Relaxed structures from a DFT study of Cu substituting for Co at the Σ5 (310)[001] symmetric tilt grain boundary in fluorite CoSi2

They can include metastable forms and reference structures, such as a clean host or a free molecule. Learned potentials proposed many of the starting structures, and made any amorphous part.

A periodic cell (Co57CuSi116), relaxed in r2SCAN with the first 30 atoms held:
174
Lattice="10.6311 0 0 0 8.4046 0 0 0 24.8159" pbc="T T T"
Co 2.725 0.786 0.029
Si 3.656 7.072 0.006
Co 8.019 0.847 0.064
Si 0.061 6.964 0.959
Si 1.296 2.67 1.147
Si 9.299 2.707 1.142
Si 6.72 2.503 1.173
Si 3.938 2.69 1.153
Co 5.468 6.508 1.215
Co 7.831 4.404 1.833
Si 4.041 0.046 1.969
Si 6.635 0.032 1.978
Si 9.235 0.237 1.963
Si 1.421 0.259 1.953
Co 2.629 4.325 1.968
Co 8.079 4.057 22.852
Si 1.355 8.123 22.975
Si 9.35 8.109 22.986
Si 1.401 2.174 23.518
Si 9.254 2.189 23.509
Co 5.449 6.568 23.541
Si 6.733 2.352 23.583
Si 3.936 2.537 23.591
Co 0.077 6.292 23.7
Co 10.608 3.738 24.37
Si 6.377 4.64 24.621
Co 4.04 4.792 24.641
Si 8.87 5.306 24.746
Si 1.798 5.151 24.792
Si 7.248 7.15 24.793
Co 5.315 1.775 2.718
Co 10.606 1.853 2.803
Si 1.358 5.994 2.813
Si 9.258 6 2.775
Si 3.978 5.967 2.873
Si 6.677 6.005 3.003
Si 9.236 3.531 3.614
Co 2.655 7.716 3.631
Si 1.339 3.508 3.659
Si 3.985 3.472 3.663
Si 6.614 3.481 3.651
Co 8.001 7.725 3.667
Co 10.598 5.194 4.437
Si 1.315 0.987 4.489
Si 3.997 0.98 4.487
Si 6.623 0.975 4.5
Si 9.305 1.004 4.504
Co 5.305 5.144 4.559
Co 2.666 2.647 5.336
Co 7.946 2.665 5.319
Si 1.321 6.862 5.321
Si 3.979 6.859 5.337
Si 9.299 6.872 5.345
Si 6.636 6.873 5.365
Si 1.328 4.361 6.128
Si 9.284 4.356 6.144
Co 5.304 0.144 6.195
Co 10.622 0.143 6.167
Si 3.976 4.317 6.21
Si 6.639 4.333 6.222
Si 1.323 1.818 7.005
Si 3.97 1.81 7.045
Si 6.64 1.82 7.046
Si 9.277 1.825 7.017
Co 2.656 6.021 7.022
Co 7.966 6.04 7.025
Co 0.012 3.527 7.801
Si 1.322 7.706 7.817
Si 9.277 7.74 7.843
Co 5.314 3.506 7.933
Si 3.99 7.69 7.869
Si 6.613 7.696 7.892
Co 2.603 0.94 8.738
Si 1.307 5.22 8.68
Si 3.941 5.176 8.713
Si 6.695 5.178 8.7
Si 9.351 5.242 8.652
Co 7.946 0.966 8.772
Si 3.847 2.712 9.441
Si 9.318 2.665 9.436
Si 1.286 2.679 9.502
Co 0.002 7.016 9.545
Si 6.726 2.77 9.601
Co 5.304 6.801 9.648
Si 3.884 0.045 10.368
Si 6.695 0.014 10.413
Co 8.172 4.369 10.366
Si 1.258 0.288 10.544
Si 9.301 0.272 10.539
Co 2.57 4.323 10.46
Cu 5.188 1.852 11.129
Si 1.377 6.199 11.092
Si 9.231 6.225 11.111
Si 6.687 5.851 11.192
Si 3.901 6.035 11.189
Co 10.552 2.112 11.286
Co 0.024 4.667 11.968
Co 6.574 3.606 12.223
Si 1.768 3.093 12.345
Si 4.239 3.847 12.326
Si 3.324 1.258 12.435
Si 7.017 1.325 12.443
Si 8.828 3.253 12.376
Co 2.616 7.561 12.441
Co 7.914 7.603 12.446
Si 10.565 1.448 13.365
Co 5.148 1.917 13.602
Si 1.315 5.72 13.553
Si 6.687 5.715 13.57
Si 9.326 5.743 13.557
Si 3.883 5.937 13.604
Co 2.767 4.038 14.266
Co 7.999 4.079 14.373
Si 1.393 8.182 14.361
Si 9.206 8.157 14.37
Si 4.009 8.386 14.398
Si 6.593 8.357 14.388
Co 5.314 6.637 15.133
Si 1.366 2.418 15.186
Si 9.27 2.412 15.226
Co 0.017 6.568 15.212
Si 6.653 2.442 15.283
Si 3.938 2.414 15.407
Co 7.968 0.694 16.047
Si 1.38 4.89 16.038
Co 2.629 0.686 16.071
Si 4.009 4.935 16.072
Si 6.643 4.935 16.075
Si 9.288 4.903 16.067
Co 0.025 3.217 16.85
Si 1.323 7.408 16.916
Si 4.003 7.436 16.922
Si 6.628 7.428 16.908
Si 9.31 7.423 16.905
Co 5.319 3.259 16.957
Si 9.305 1.546 17.731
Co 2.68 5.748 17.737
Co 7.962 5.76 17.747
Si 1.327 1.536 17.751
Si 3.99 1.536 17.776
Si 6.646 1.549 17.752
Si 9.299 4.049 18.541
Si 1.342 4.054 18.555
Si 3.985 4.074 18.628
Si 6.651 4.087 18.616
Co 0.004 8.267 18.58
Co 5.323 8.265 18.609
Co 2.656 2.369 19.431
Co 7.975 2.386 19.431
Si 1.345 6.581 19.429
Si 9.304 6.586 19.423
Si 3.989 6.586 19.469
Si 6.66 6.593 19.469
Si 9.302 0.701 20.228
Co 10.617 4.875 20.217
Si 1.355 0.67 20.251
Si 4.008 0.716 20.304
Si 6.641 0.719 20.285
Co 5.314 4.895 20.33
Si 1.278 3.159 21.067
Si 3.925 3.246 21.111
Si 6.694 3.245 21.118
Si 9.331 3.176 21.087
Co 2.672 7.441 21.177
Co 8.027 7.468 21.161
Si 1.32 5.746 21.85
Si 6.731 5.711 21.899
Si 9.332 5.726 21.915
Co -0.001 1.367 21.962
Co 5.316 1.628 22.036
Si 3.96 5.662 22.057
Co 2.456 4.041 22.777
Si 4.029 8.318 22.784
Si 6.658 8.32 22.754

A periodic cell (Co57CuSi116), relaxed in r2SCAN with the first 30 atoms held:
174
Lattice="10.6311 0 0 0 8.4046 0 0 0 24.8159" pbc="T T T"
Co 2.725 0.786 0.029
Si 3.656 7.072 0.006
Co 8.019 0.847 0.064
Si 0.061 6.964 0.959
Si 1.296 2.67 1.147
Si 9.299 2.707 1.142
Si 6.72 2.503 1.173
Si 3.938 2.69 1.153
Co 5.468 6.508 1.215
Co 7.831 4.404 1.833
Si 4.041 0.046 1.969
Si 6.635 0.032 1.978
Si 9.235 0.237 1.963
Si 1.421 0.259 1.953
Co 2.629 4.325 1.968
Co 8.079 4.057 22.852
Si 1.355 8.123 22.975
Si 9.35 8.109 22.986
Si 1.401 2.174 23.518
Si 9.254 2.189 23.509
Co 5.449 6.568 23.541
Si 6.733 2.352 23.583
Si 3.936 2.537 23.591
Co 0.077 6.292 23.7
Co 10.608 3.738 24.37
Si 6.377 4.64 24.621
Co 4.04 4.792 24.641
Si 8.87 5.306 24.746
Si 1.798 5.151 24.792
Si 7.248 7.15 24.793
Co 5.315 1.775 2.718
Co 10.606 1.853 2.802
Si 1.357 5.993 2.812
Si 9.258 5.999 2.773
Si 3.975 5.967 2.871
Si 6.678 6.006 3.001
Si 6.613 3.481 3.648
Si 9.234 3.531 3.611
Co 2.655 7.715 3.63
Si 1.34 3.508 3.658
Si 3.983 3.471 3.663
Co 8.001 7.725 3.667
Co 10.597 5.191 4.435
Si 1.315 0.986 4.486
Si 3.998 0.979 4.487
Si 6.621 0.974 4.5
Si 9.305 1.003 4.502
Co 5.303 5.145 4.553
Co 2.663 2.644 5.335
Co 7.946 2.663 5.313
Si 1.319 6.86 5.314
Si 3.977 6.858 5.335
Si 9.301 6.87 5.34
Si 6.636 6.87 5.363
Si 1.324 4.356 6.125
Si 9.286 4.35 6.141
Co 5.303 0.141 6.192
Co 10.623 0.142 6.162
Si 3.971 4.316 6.203
Si 6.642 4.331 6.213
Si 1.324 1.817 7.009
Si 6.638 1.821 7.048
Si 9.279 1.826 7.012
Co 2.648 6.018 7.014
Co 7.971 6.035 7.019
Si 3.968 1.81 7.053
Co 0.01 3.526 7.806
Si 1.325 7.705 7.808
Si 9.273 7.736 7.832
Co 5.312 3.509 7.91
Si 3.987 7.683 7.865
Si 6.616 7.685 7.887
Si 9.347 5.237 8.649
Co 2.606 0.933 8.741
Si 1.298 5.222 8.669
Si 3.931 5.154 8.7
Si 6.7 5.154 8.693
Co 7.951 0.961 8.757
Si 9.308 2.653 9.438
Si 1.298 2.67 9.499
Si 3.905 2.687 9.484
Co 10.629 7.035 9.538
Si 6.658 2.732 9.634
Co 5.307 6.772 9.62
Si 3.969 0.081 10.336
Si 6.596 0.081 10.364
Co 2.556 4.335 10.44
Co 8.161 4.354 10.359
Si 9.274 0.275 10.547
Si 1.28 0.285 10.555
Co 5.181 1.829 11.134
Si 1.367 6.196 11.074
Si 9.225 6.215 11.072
Si 6.682 5.854 11.174
Si 3.897 6.041 11.168
Co 10.556 2.102 11.29
Co 0.008 4.675 12.002
Co 6.585 3.605 12.243
Si 4.245 3.75 12.216
Si 1.767 3.082 12.331
Si 3.384 1.237 12.382
Si 6.981 1.319 12.399
Si 8.821 3.229 12.366
Co 7.893 7.595 12.418
Co 2.61 7.534 12.461
Si 10.572 1.428 13.36
Si 1.371 5.692 13.509
Si 9.262 5.763 13.498
Co 5.176 1.86 13.62
Si 6.663 5.697 13.554
Si 3.925 5.891 13.576
Co 2.775 4.016 14.256
Si 1.46 8.232 14.33
Si 9.128 8.203 14.308
Co 8.016 4.094 14.377
Si 4.012 8.368 14.389
Si 6.566 8.361 14.376
Co 5.315 6.621 15.132
Si 1.373 2.397 15.183
Si 9.27 2.403 15.216
Cu 0.015 6.586 15.205
Si 6.652 2.446 15.273
Si 3.962 2.405 15.4
Co 7.975 0.682 16.035
Si 1.428 4.834 16.036
Co 2.635 0.678 16.07
Si 4.024 4.919 16.065
Si 6.64 4.93 16.079
Si 9.254 4.858 16.097
Co 0.03 3.221 16.838
Si 4.018 7.431 16.917
Si 6.619 7.426 16.906
Co 5.327 3.256 16.968
Si 1.355 7.441 16.966
Si 9.278 7.45 16.958
Si 6.651 1.543 17.746
Si 9.306 1.557 17.73
Co 2.665 5.749 17.715
Co 7.974 5.763 17.746
Si 1.333 1.545 17.752
Si 3.994 1.536 17.775
Si 9.304 4.044 18.552
Si 1.341 4.053 18.565
Si 3.983 4.079 18.624
Si 6.656 4.09 18.619
Co 0.005 8.271 18.58
Co 5.323 8.261 18.609
Co 2.658 2.372 19.431
Co 7.977 2.384 19.429
Si 1.348 6.579 19.439
Si 9.306 6.588 19.439
Si 3.985 6.582 19.461
Si 6.662 6.593 19.469
Si 9.302 0.7 20.234
Co 10.619 4.875 20.22
Si 1.357 0.671 20.255
Si 4.01 0.716 20.303
Si 6.639 0.719 20.285
Co 5.313 4.897 20.328
Si 1.28 3.159 21.07
Si 3.926 3.247 21.111
Si 6.693 3.245 21.117
Si 9.331 3.175 21.089
Co 2.674 7.439 21.176
Co 8.025 7.467 21.165
Si 1.322 5.745 21.855
Si 6.731 5.709 21.9
Si 9.332 5.725 21.92
Co 0 1.368 21.963
Co 5.315 1.629 22.038
Si 3.961 5.661 22.058
Co 2.458 4.04 22.779
Si 4.029 8.318 22.784
Si 6.656 8.322 22.756

A slab (Co57CuSi116, net moment 0.5 μB), relaxed in r2SCAN with the first 30 atoms held:
174
Lattice="10.6311 0 0 0 8.4046 0 0 0 37.41" pbc="T T F"
Co 8.067 4.074 16.045
Si 1.344 8.139 16.164
Si 9.346 8.125 16.172
Si 1.404 2.187 16.713
Si 9.239 2.201 16.705
Co 5.44 6.574 16.734
Si 6.723 2.365 16.77
Si 3.931 2.54 16.78
Co 0.066 6.302 16.896
Co 10.599 3.744 17.556
Si 6.369 4.648 17.812
Co 4.032 4.795 17.834
Si 8.862 5.316 17.937
Co 2.718 0.79 18.036
Si 1.79 5.16 17.973
Si 3.649 7.077 18.015
Si 7.239 7.159 17.986
Co 8.003 0.861 18.071
Si 0.05 6.97 18.975
Si 9.291 2.719 19.149
Si 6.713 2.516 19.182
Si 1.285 2.681 19.154
Si 3.923 2.696 19.159
Co 5.461 6.512 19.225
Co 7.825 4.416 19.842
Si 6.624 0.042 19.986
Si 4.031 0.055 19.976
Si 9.226 0.244 19.969
Si 1.411 0.268 19.961
Co 2.617 4.339 19.97
Si 10.623 1.451 6.503
Co 5.286 1.534 6.809
Si 9.371 5.751 6.824
Si 1.227 5.725 6.862
Si 3.936 5.68 6.882
Co 2.613 4.084 7.545
Co 7.977 4.1 7.561
Si 1.392 8.197 7.587
Si 9.22 8.179 7.566
Si 3.966 8.306 7.597
Si 6.633 8.349 7.655
Co 5.323 6.604 8.298
Si 1.301 2.383 8.418
Si 3.968 2.435 8.4
Si 6.642 2.422 8.401
Si 9.284 2.43 8.397
Co -0.001 6.637 8.541
Si 3.979 4.899 9.248
Si 6.645 4.932 9.205
Si 9.268 4.924 9.246
Co 2.662 0.712 9.265
Co 7.988 0.727 9.274
Si 1.341 4.91 9.27
Co 5.308 3.253 10.104
Co 10.616 3.251 10.077
Si 4.024 7.426 10.056
Si 6.633 7.428 10.064
Si 1.349 7.46 10.143
Si 9.289 7.468 10.154
Si 1.318 1.562 10.93
Si 3.994 1.557 10.922
Si 6.642 1.575 10.928
Si 9.313 1.562 10.945
Co 2.695 5.77 10.935
Co 7.941 5.765 10.936
Si 1.345 4.071 11.759
Si 3.99 4.078 11.795
Si 6.628 4.087 11.775
Si 9.277 4.071 11.752
Co 0.015 8.284 11.82
Co 5.321 8.269 11.762
Co 2.665 2.381 12.606
Co 7.961 2.402 12.62
Si 1.354 6.593 12.634
Si 9.294 6.599 12.62
Si 3.992 6.599 12.668
Si 6.652 6.604 12.656
Si 9.287 0.722 13.434
Co 10.615 4.896 13.413
Si 1.37 0.692 13.461
Si 4.014 0.725 13.472
Si 6.625 0.729 13.463
Co 5.31 4.906 13.506
Si 1.278 3.176 14.248
Si 9.322 3.198 14.279
Si 3.928 3.255 14.291
Si 6.683 3.259 14.304
Co 8.011 7.484 14.347
Co 2.679 7.458 14.373
Si 6.72 5.722 15.085
Si 9.32 5.747 15.105
Si 1.323 5.762 15.054
Co 10.623 1.396 15.155
Co 5.31 1.634 15.222
Si 3.96 5.67 15.239
Si 6.65 8.329 15.946
Co 2.46 4.047 15.96
Si 4.025 8.332 15.982
Co 5.304 1.788 20.725
Co 10.595 1.865 20.806
Si 1.343 6.004 20.832
Si 9.252 6.01 20.796
Si 3.96 5.983 20.881
Si 6.672 6.017 21.013
Si 9.232 3.547 21.623
Co 2.642 7.725 21.648
Si 1.317 3.531 21.659
Si 3.976 3.49 21.664
Si 6.602 3.498 21.662
Co 7.993 7.737 21.681
Si 1.304 1.001 22.493
Si 3.978 1.001 22.497
Si 6.621 0.998 22.504
Si 9.299 1.02 22.513
Co 10.59 5.205 22.467
Co 5.287 5.165 22.566
Co 2.638 2.681 23.325
Co 7.95 2.691 23.324
Si 1.32 6.866 23.351
Si 3.947 6.865 23.365
Si 6.622 6.888 23.369
Si 9.294 6.884 23.366
Co 5.291 0.157 24.182
Co 10.623 0.158 24.177
Si 3.948 4.341 24.214
Si 6.627 4.345 24.223
Si 1.291 4.363 24.179
Si 9.288 4.362 24.187
Si 6.622 1.846 25.025
Si 1.304 1.851 24.995
Si 3.978 1.852 25.008
Si 9.291 1.851 25.013
Co 7.947 6.045 25.029
Co 2.627 6.012 25.087
Si 1.333 7.754 25.839
Co 5.282 3.53 25.904
Co 10.624 3.527 25.905
Si 3.952 7.739 25.857
Si 6.6 7.714 25.883
Si 9.276 7.731 25.856
Co 7.955 0.999 26.695
Co 2.645 1.05 26.681
Si 6.616 5.221 26.702
Si 9.281 5.219 26.7
Si 1.339 5.172 26.797
Si 3.902 5.151 26.789
Co 0.012 6.907 27.491
Si 1.284 2.674 27.565
Si 4.023 2.667 27.584
Si 6.668 2.726 27.552
Si 9.281 2.667 27.555
Co 5.199 6.858 27.588
Si 6.671 0.064 28.349
Si 1.256 0.214 28.295
Si 9.277 0.151 28.409
Si 4.005 0.254 28.369
Co 7.984 4.445 28.362
Co 2.616 4.238 28.691
Si 6.469 5.972 29.175
Si 9.494 5.974 29.205
Si 1.33 6.155 29.238
Si 3.815 6.19 29.246
Co 5.499 1.775 29.27
Co 10.61 1.846 29.32
Si 8.977 3.28 30.029
Si 4.33 3.543 29.988
Co 7.978 7.539 30.012
Co 2.561 7.974 29.957
Si 2.03 2.353 30.109
Cu 0.483 4.176 30.112
Co 6.724 3.566 30.277
Si 7.303 1.23 30.531
Si 3.975 1.073 30.802
Si 7.854 5.465 31.018

A slab (Co57CuSi116, net moment 2.4 μB), relaxed in r2SCAN with the first 30 atoms held:
174
Lattice="10.6311 0 0 0 8.4046 0 0 0 37.41" pbc="T T F"
Co 8.067 4.074 16.045
Si 1.344 8.139 16.164
Si 9.346 8.125 16.172
Si 1.404 2.187 16.713
Si 9.239 2.201 16.705
Co 5.44 6.574 16.734
Si 6.723 2.365 16.77
Si 3.931 2.54 16.78
Co 0.066 6.302 16.896
Co 10.599 3.744 17.556
Si 6.369 4.648 17.812
Co 4.032 4.795 17.834
Si 8.862 5.316 17.937
Co 2.718 0.79 18.036
Si 1.79 5.16 17.973
Si 3.649 7.077 18.015
Si 7.239 7.159 17.986
Co 8.003 0.861 18.071
Si 0.05 6.97 18.975
Si 9.291 2.719 19.149
Si 6.713 2.516 19.182
Si 1.285 2.681 19.154
Si 3.923 2.696 19.159
Co 5.461 6.512 19.225
Co 7.825 4.416 19.842
Si 6.624 0.042 19.986
Si 4.031 0.055 19.976
Si 9.226 0.244 19.969
Si 1.411 0.268 19.961
Co 2.617 4.339 19.97
Si 10.624 1.451 6.503
Co 5.286 1.533 6.808
Si 9.37 5.751 6.824
Si 1.226 5.724 6.862
Si 3.936 5.68 6.882
Co 2.613 4.084 7.546
Co 7.977 4.1 7.561
Si 1.393 8.197 7.587
Si 9.22 8.18 7.566
Si 3.965 8.306 7.597
Si 6.633 8.349 7.654
Co 5.323 6.604 8.299
Si 1.301 2.383 8.418
Si 3.968 2.435 8.399
Si 6.642 2.422 8.401
Si 9.284 2.43 8.397
Co -0.001 6.637 8.54
Si 3.979 4.899 9.248
Si 6.645 4.932 9.205
Si 9.268 4.924 9.246
Co 2.662 0.712 9.265
Co 7.988 0.727 9.275
Si 1.341 4.91 9.271
Co 5.307 3.254 10.104
Co 10.616 3.251 10.077
Si 4.024 7.426 10.056
Si 6.633 7.428 10.064
Si 1.349 7.46 10.143
Si 9.289 7.468 10.154
Si 1.318 1.562 10.93
Si 3.993 1.557 10.922
Si 6.641 1.575 10.928
Si 9.313 1.562 10.945
Co 2.695 5.77 10.935
Co 7.941 5.765 10.936
Si 1.345 4.071 11.759
Si 3.99 4.078 11.795
Si 6.628 4.087 11.775
Si 9.277 4.071 11.752
Co 0.015 8.284 11.82
Co 5.321 8.27 11.762
Co 2.665 2.381 12.606
Co 7.961 2.402 12.62
Si 1.354 6.593 12.634
Si 9.294 6.6 12.62
Si 3.992 6.599 12.668
Si 6.652 6.604 12.656
Si 9.287 0.722 13.433
Co 10.615 4.896 13.412
Si 1.37 0.693 13.461
Si 4.013 0.725 13.472
Si 6.625 0.729 13.463
Co 5.31 4.906 13.507
Si 1.277 3.176 14.248
Si 9.322 3.198 14.279
Si 3.928 3.255 14.291
Si 6.682 3.259 14.304
Co 8.012 7.484 14.347
Co 2.678 7.458 14.372
Si 6.72 5.722 15.085
Si 9.321 5.747 15.105
Si 1.323 5.762 15.054
Co 10.623 1.396 15.156
Co 5.31 1.634 15.222
Si 3.959 5.67 15.24
Si 6.65 8.329 15.946
Co 2.46 4.046 15.96
Si 4.025 8.331 15.982
Co 5.303 1.788 20.726
Co 10.597 1.864 20.808
Si 1.343 6.003 20.832
Si 9.252 6.012 20.797
Si 3.959 5.982 20.88
Si 6.675 6.021 21.014
Si 9.232 3.545 21.62
Co 2.644 7.731 21.639
Si 1.32 3.53 21.667
Si 3.974 3.488 21.67
Si 6.603 3.495 21.657
Co 7.993 7.737 21.683
Si 1.304 1.001 22.499
Si 3.979 1.002 22.503
Si 6.616 0.993 22.507
Si 9.3 1.017 22.514
Co 10.585 5.203 22.466
Co 5.295 5.163 22.562
Co 2.64 2.674 23.338
Co 7.948 2.686 23.315
Si 1.304 6.881 23.328
Si 3.966 6.879 23.337
Si 6.634 6.883 23.385
Si 9.281 6.879 23.376
Co 5.295 0.155 24.19
Co 10.613 0.157 24.179
Si 3.958 4.335 24.213
Si 6.641 4.347 24.216
Si 1.29 4.362 24.177
Si 9.281 4.358 24.179
Si 1.295 1.849 25.009
Si 3.972 1.844 25.034
Si 6.631 1.838 25.025
Si 9.27 1.841 25.021
Co 2.636 6.045 25.009
Co 7.951 6.03 25.067
Si 1.327 7.739 25.849
Co 5.327 3.525 25.899
Co 10.592 3.521 25.897
Si 3.961 7.725 25.867
Si 6.603 7.713 25.895
Si 9.263 7.75 25.859
Co 2.62 1.011 26.703
Co 7.932 1.002 26.718
Si 1.29 5.237 26.687
Si 3.973 5.22 26.672
Si 9.274 5.199 26.73
Si 6.66 5.182 26.763
Si 3.988 2.663 27.531
Co 10.617 6.957 27.502
Si 1.279 2.656 27.566
Si 6.614 2.695 27.62
Si 9.279 2.659 27.567
Co 5.268 6.877 27.62
Co 2.648 4.356 28.278
Si 1.257 0.237 28.425
Si 3.899 0.151 28.38
Si 6.622 0.174 28.405
Si 9.239 0.201 28.469
Co 8.042 4.343 28.507
Si 9.33 6.156 29.099
Si 1.206 5.907 29.235
Si 6.58 6.037 29.182
Si 3.827 6.076 29.208
Co 5.211 1.785 29.325
Co 10.551 1.931 29.32
Si 1.54 3.368 30.016
Si 3.953 3.555 29.96
Co 2.496 7.682 30.049
Co 7.884 7.59 30.104
Si 8.603 2.818 30.203
Cu 6.313 3.786 30.203
Co 10.191 4.407 30.276
Si 3.554 1.122 30.664
Si 6.89 1.126 30.693
Si 8.059 5.298 30.989

A slab (Co57CuSi116, net moment 0.9 μB), relaxed in r2SCAN with the first 30 atoms held:
174
Lattice="10.6311 0 0 0 8.4046 0 0 0 37.41" pbc="T T F"
Co 8.067 4.074 16.045
Si 1.344 8.139 16.164
Si 9.346 8.125 16.172
Si 1.404 2.187 16.713
Si 9.239 2.201 16.705
Co 5.44 6.574 16.734
Si 6.723 2.365 16.77
Si 3.931 2.54 16.78
Co 0.066 6.302 16.896
Co 10.599 3.744 17.556
Si 6.369 4.648 17.812
Co 4.032 4.795 17.834
Si 8.862 5.316 17.937
Co 2.718 0.79 18.036
Si 1.79 5.16 17.973
Si 3.649 7.077 18.015
Si 7.239 7.159 17.986
Co 8.003 0.861 18.071
Si 0.05 6.97 18.975
Si 9.291 2.719 19.149
Si 6.713 2.516 19.182
Si 1.285 2.681 19.154
Si 3.923 2.696 19.159
Co 5.461 6.512 19.225
Co 7.825 4.416 19.842
Si 6.624 0.042 19.986
Si 4.031 0.055 19.976
Si 9.226 0.244 19.969
Si 1.411 0.268 19.961
Co 2.617 4.339 19.97
Si 10.612 1.487 6.49
Cu 5.289 1.476 6.81
Si 9.374 5.754 6.833
Si 1.213 5.738 6.871
Si 3.916 5.699 6.865
Si 3.841 8.224 7.547
Co 2.586 4.104 7.553
Co 8.001 4.099 7.566
Si 1.353 8.22 7.601
Si 6.765 8.246 7.627
Si 9.235 8.201 7.567
Co 5.325 6.61 8.29
Si 1.291 2.389 8.423
Si 6.718 2.417 8.403
Si 9.295 2.426 8.416
Si 3.885 2.451 8.41
Co 10.617 6.651 8.546
Si 3.982 4.911 9.236
Si 6.647 4.937 9.195
Co 2.647 0.707 9.28
Co 8.004 0.721 9.307
Si 1.329 4.923 9.282
Si 9.273 4.925 9.255
Si 4.026 7.43 10.047
Co 5.306 3.232 10.054
Co 10.62 3.254 10.091
Si 6.633 7.428 10.063
Si 1.343 7.457 10.157
Si 9.292 7.465 10.178
Si 1.315 1.559 10.94
Si 3.99 1.554 10.923
Si 6.641 1.572 10.934
Co 2.703 5.769 10.933
Co 7.935 5.758 10.936
Si 9.323 1.561 10.961
Si 1.351 4.076 11.765
Si 4 4.068 11.773
Si 6.618 4.076 11.754
Si 9.275 4.072 11.762
Co 0.019 8.28 11.839
Co 5.319 8.271 11.757
Co 2.67 2.385 12.607
Co 7.957 2.405 12.624
Si 1.361 6.588 12.638
Si 9.29 6.594 12.623
Si 3.995 6.599 12.664
Si 6.649 6.603 12.652
Si 9.281 0.723 13.441
Co 10.618 4.897 13.418
Si 1.378 0.694 13.469
Si 4.015 0.724 13.472
Si 6.624 0.728 13.462
Co 5.31 4.898 13.491
Si 1.28 3.174 14.249
Si 9.323 3.199 14.28
Si 3.931 3.254 14.29
Si 6.681 3.259 14.304
Co 8.006 7.481 14.348
Co 2.685 7.457 14.376
Si 6.712 5.718 15.08
Si 9.319 5.746 15.107
Si 1.326 5.763 15.057
Co 10.624 1.395 15.158
Co 5.31 1.633 15.222
Si 3.968 5.668 15.234
Si 6.649 8.33 15.948
Co 2.464 4.046 15.959
Si 4.027 8.332 15.985
Co 5.304 1.787 20.725
Co 10.595 1.866 20.807
Si 1.343 6.004 20.832
Si 9.252 6.01 20.798
Si 3.96 5.982 20.881
Si 6.673 6.018 21.014
Si 9.229 3.545 21.624
Co 2.646 7.728 21.644
Si 1.321 3.53 21.664
Si 3.978 3.489 21.664
Si 6.601 3.497 21.659
Co 7.99 7.737 21.681
Si 1.309 1.005 22.491
Si 3.985 0.997 22.503
Si 6.614 0.993 22.511
Si 9.291 1.024 22.508
Co 10.588 5.203 22.469
Co 5.29 5.163 22.565
Co 2.651 2.677 23.328
Co 7.937 2.69 23.323
Si 1.319 6.87 23.339
Si 3.961 6.874 23.354
Si 6.623 6.886 23.379
Si 9.28 6.878 23.367
Co 5.293 0.155 24.202
Co 10.616 0.16 24.159
Si 3.959 4.335 24.22
Si 6.621 4.341 24.232
Si 1.303 4.363 24.171
Si 9.281 4.356 24.18
Si 1.31 1.843 24.989
Si 9.273 1.843 25.01
Si 3.982 1.857 25.027
Si 6.614 1.854 25.036
Co 7.934 6.031 25.048
Co 2.648 6.024 25.055
Si 1.357 7.763 25.808
Si 9.239 7.757 25.817
Co 5.294 3.548 25.936
Co 10.622 3.508 25.879
Si 3.973 7.72 25.892
Si 6.587 7.698 25.916
Co 2.644 1.032 26.689
Co 7.925 0.999 26.707
Si 1.308 5.205 26.723
Si 9.295 5.204 26.677
Si 3.903 5.182 26.777
Si 6.67 5.194 26.771
Co 10.626 6.971 27.404
Si 9.303 2.638 27.535
Si 1.285 2.66 27.563
Si 3.955 2.695 27.564
Si 6.65 2.716 27.611
Co 5.242 6.834 27.667
Si 1.265 0.211 28.345
Si 6.637 0.118 28.397
Si 3.932 0.202 28.386
Si 9.239 0.172 28.419
Co 8.12 4.363 28.448
Co 2.523 4.349 28.566
Si 9.394 6.151 29.03
Si 1.229 6.143 29.167
Co 5.306 1.802 29.27
Co 10.578 1.845 29.3
Si 6.543 5.895 29.251
Si 3.79 6.162 29.255
Si 4.199 3.628 29.944
Co 10.582 4.326 30.049
Co 2.516 7.828 30.049
Si 8.759 2.903 30.141
Co 7.923 7.54 30.076
Si 1.772 2.87 30.151
Co 6.561 3.641 30.224
Si 6.992 1.158 30.643
Si 3.638 1.241 30.692
Si 8.254 5.233 30.916
